Relaxed structures: Fm-3m CaF2(111) on C2/c Bi2Ti4O11(201)

5 cells of CaF2(111) on 1 of Bi2Ti4O11(201), with [10-1] along [010]; the film is strained by +2.2% and −0.9% in the plane and −0.5% along its normal. The learned potential PET-MAD placed the film on the substrate, for up to three pairs of terminations. DFT then relaxed up to 6 Å on each side of the interface, with the rest of the substrate held and the rest of the film rigid, and the same atoms of each slab alone.

The interface (12 Bi, 30 Ca, 60 F, 66 O and 24 Ti atoms), relaxed in r2SCAN+rVV10:
192
Lattice="3.8013 0 0 -1.9007 16.9789 0 0 0 50.4" pbc="T T F"
O 1.039 8.762 6.589
O 0.832 5.458 6.931
O 2.95 2.731 7.149
Bi 2.428 6.795 7.377
O 0.972 0.592 7.482
Ti 2.848 1.046 7.75
O 0.972 15.92 7.68
O -0.942 13.766 7.819
O 0.964 11.685 8.029
Ti 0.95 9.566 8.082
Ti -0.928 15.61 8.063
O -0.938 10.029 8.235
Ti -0.927 11.996 8.331
Bi 0.633 3.938 8.357
O 1.065 7.737 8.875
O 2.796 5.229 9.047
O 2.863 1.435 9.495
O -0.937 15.756 9.838
O -0.925 12.198 10.184
O 0.937 9.732 10.399
Ti 1.031 7.785 10.777
O 2.89 7.485 10.876
Bi 1.087 13.607 10.896
O 0.971 5.797 11.004
O 2.93 3.57 11.237
Ti 2.863 5.486 11.204
Ti 2.851 1.787 11.281
O 0.957 1.392 11.509
Ti -0.908 16.428 11.619
Bi -0.566 10.486 11.704
O 0.963 16.628 11.662
O -0.998 14.463 12.041
O 0.98 11.989 12.25
O 0.948 8.345 12.625
O 2.854 5.595 13.036
O 2.821 1.951 13.411
O -0.902 16.456 13.62
Bi 0.695 3.305 13.956
O 0.937 14.225 14.036
Ti -0.98 14.517 14.054
O -0.958 12.525 14.192
Ti 0.951 8.494 14.431
O 0.862 10.343 14.434
Ti 0.951 12.193 14.438
O 2.843 8.162 14.676
Ti 2.821 6.17 14.814
O 0.937 6.462 14.832
Bi 2.595 0.403 14.912
O 2.899 4.231 15.248
O 0.921 1.757 15.457
O -0.948 15.092 15.832
O 0.948 12.342 16.244
O 0.98 8.698 16.618
O 2.803 6.224 16.827
O 0.963 3.993 17.243
Bi -0.695 10.052 17.163
Ti 2.881 4.285 17.261
O 2.859 2.293 17.399
O 1.038 0.112 17.641
Ti 0.95 1.961 17.645
Ti -0.951 15.241 17.638
O 0.958 14.909 17.884
Ti 0.98 12.917 18.021
O -0.937 13.209 18.039
Bi 1.206 7.149 18.12
O 0.902 10.978 18.456
O -0.921 8.504 18.664
O 2.848 4.86 19.039
O 0.953 2.11 19.451
O -0.98 15.445 19.825
O 0.978 12.956 20.031
O -0.958 10.733 20.42
Ti 0.91 10.991 20.413
Bi 0.653 16.862 20.373
O 0.946 9.034 20.643
O 2.787 6.886 20.848
Ti 2.844 5.014 20.857
Ti -0.948 8.694 20.913
O 0.934 4.654 21.091
Ti 0.903 2.63 21.253
O 2.836 2.989 21.318
Bi -1.172 13.894 21.252
O 0.95 0.697 21.607
O 0.894 15.243 21.832
O 0.974 11.548 22.218
O -0.932 8.972 22.729
O 2.854 5.334 23.05
O 0.949 2.615 23.226
O 2.821 0.457 23.647
Ti 0.899 15.417 23.848
O -1.012 15.71 23.784
Ti 0.922 0.762 23.865
Bi 1.15 6.534 23.894
Ti 0.98 11.777 23.949
O 0.958 13.616 23.951
Bi 2.891 3.566 24.322
O -0.917 11.506 24.36
Ti -0.906 9.426 24.508
O 0.99 9.868 24.698
O 2.824 7.654 25.049
O 0.992 4.772 25.055
O 0.928 1.093 25.585
F 0.703 15.65 25.757
F -0.844 9.864 26.613
F 2.922 3.254 26.749
F 1.183 13.072 26.656
F 1.026 6.609 26.904
Ca 2.93 0.946 27.2
Ca -0.678 14.272 27.311
Ca 1.027 4.369 27.488
Ca 2.935 7.622 27.492
Ca 1.11 10.965 27.508
F 1.292 15.637 28.117
F 1.043 1.934 28.169
F -0.763 12.088 28.215
F 2.936 5.404 28.291
F 1.057 8.847 28.278
F -0.709 14.387 29.632
F 2.969 0.818 29.691
F 1.067 4.202 29.794
F -0.818 7.631 29.824
F 1.129 11.042 29.811
Ca 1.078 1.936 30.497
Ca 1.147 15.571 30.466
Ca 2.978 5.339 30.576
Ca 1.093 8.75 30.576
Ca -0.768 12.168 30.556
F 2.983 3.072 31.309
F 1.087 6.486 31.327
F -0.792 9.909 31.326
F 1.142 13.328 31.295
F -0.786 16.655 31.279
F 1.107 1.935 32.875
F 3.008 5.331 32.875
F 1.107 8.727 32.875
F -0.794 12.123 32.875
F 1.107 15.518 32.875
Ca 3.008 3.074 33.65
Ca 1.107 6.47 33.65
Ca -0.794 9.866 33.65
Ca 1.107 13.262 33.65
Ca -0.794 16.657 33.65
F 3.008 0.818 34.424
F 1.107 4.214 34.424
F -0.794 7.61 34.424
F 1.107 11.005 34.424
F -0.794 14.401 34.424
F 3.008 3.067 35.993
F 1.107 6.463 35.993
F -0.794 9.859 35.993
F 1.107 13.255 35.993
F -0.794 16.65 35.993
Ca 3.008 0.81 36.767
Ca 1.107 4.206 36.767
Ca -0.794 7.602 36.767
Ca 1.107 10.998 36.767
Ca -0.794 14.394 36.767
F 1.107 1.95 37.542
F 3.008 5.346 37.542
F 1.107 8.742 37.542
F -0.794 12.137 37.542
F 1.107 15.533 37.542
F 3.008 0.789 39.113
F 1.108 4.185 39.113
F -0.793 7.581 39.113
F 1.108 10.977 39.113
F -0.793 14.372 39.113
Ca 1.104 1.926 39.891
Ca 3.005 5.321 39.891
Ca 1.104 8.717 39.891
Ca -0.796 12.113 39.891
Ca 1.104 15.509 39.891
F 3.009 3.06 40.665
F 1.108 6.456 40.665
F -0.793 9.852 40.665
F 1.108 13.247 40.665
F -0.793 16.643 40.665
F 1.115 1.894 42.21
F 3.015 5.29 42.21
F 1.115 8.686 42.21
F -0.786 12.082 42.21
F 1.115 15.478 42.21
Ca 3.013 3.03 42.991
Ca 1.112 6.426 42.991
Ca -0.788 9.821 42.991
Ca 1.112 13.217 42.991
Ca -0.788 16.613 42.991
F 3.015 0.761 43.791
F 1.114 4.156 43.791
F -0.787 7.552 43.791
F 1.114 10.948 43.791
F -0.787 14.344 43.791

The strained slab of Fm-3m CaF2(111) alone (30 Ca and 60 F atoms), relaxed in r2SCAN+rVV10:
90
Lattice="3.8013 0 0 -1.9007 16.9789 0 0 0 30.24" pbc="T T F"
F 3.012 3.132 6.562
F 1.111 6.529 6.563
F -0.789 9.924 6.561
F 1.113 13.32 6.562
F -0.788 16.715 6.562
Ca 3.012 0.858 7.347
Ca 1.11 4.254 7.347
Ca -0.79 7.65 7.347
Ca 1.112 11.045 7.347
Ca -0.788 14.441 7.347
F 1.112 1.999 8.126
F 3.012 5.395 8.125
F 1.111 8.791 8.126
F -0.788 12.186 8.126
F 1.112 15.583 8.126
F 3.012 0.836 9.668
F 1.111 4.231 9.667
F -0.79 7.627 9.667
F 1.112 11.023 9.668
F -0.789 14.418 9.667
Ca 1.111 1.971 10.448
Ca 3.011 5.366 10.448
Ca 1.111 8.763 10.448
Ca -0.789 12.158 10.448
Ca 1.111 15.554 10.448
F 3.011 3.109 11.22
F 1.111 6.504 11.22
F -0.789 9.9 11.22
F 1.112 13.296 11.22
F -0.79 16.691 11.22
F 1.11 1.943 12.787
F 3.011 5.339 12.787
F 1.11 8.735 12.787
F -0.79 12.131 12.787
F 1.11 15.526 12.787
Ca 3.011 3.083 13.561
Ca 1.11 6.478 13.561
Ca -0.79 9.874 13.561
Ca 1.11 13.27 13.561
Ca -0.79 16.666 13.561
F 3.011 0.826 14.335
F 1.11 4.222 14.335
F -0.79 7.618 14.335
F 1.11 11.014 14.335
F -0.79 14.409 14.335
F 3.011 3.075 15.904
F 1.11 6.471 15.904
F -0.79 9.867 15.904
F 1.11 13.263 15.904
F -0.79 16.658 15.904
Ca 3.011 0.819 16.679
Ca 1.11 4.214 16.679
Ca -0.79 7.61 16.679
Ca 1.11 11.006 16.679
Ca -0.791 14.402 16.679
F 1.11 1.958 17.453
F 3.011 5.354 17.453
F 1.11 8.75 17.453
F -0.79 12.146 17.453
F 1.11 15.541 17.453
F 3.012 0.797 19.024
F 1.111 4.193 19.024
F -0.79 7.589 19.024
F 1.111 10.985 19.024
F -0.79 14.38 19.024
Ca 1.107 1.934 19.803
Ca 3.008 5.329 19.803
Ca 1.108 8.725 19.803
Ca -0.793 12.121 19.803
Ca 1.108 15.517 19.803
F 3.012 3.068 20.577
F 1.111 6.464 20.577
F -0.79 9.86 20.577
F 1.111 13.255 20.577
F -0.789 16.651 20.577
F 1.118 1.903 22.121
F 3.018 5.298 22.121
F 1.118 8.694 22.121
F -0.783 12.09 22.121
F 1.118 15.486 22.121
Ca 3.016 3.038 22.902
Ca 1.116 6.434 22.902
Ca -0.785 9.829 22.902
Ca 1.116 13.225 22.902
Ca -0.785 16.621 22.902
F 3.018 0.769 23.702
F 1.117 4.165 23.702
F -0.783 7.56 23.702
F 1.117 10.956 23.702
F -0.783 14.352 23.702
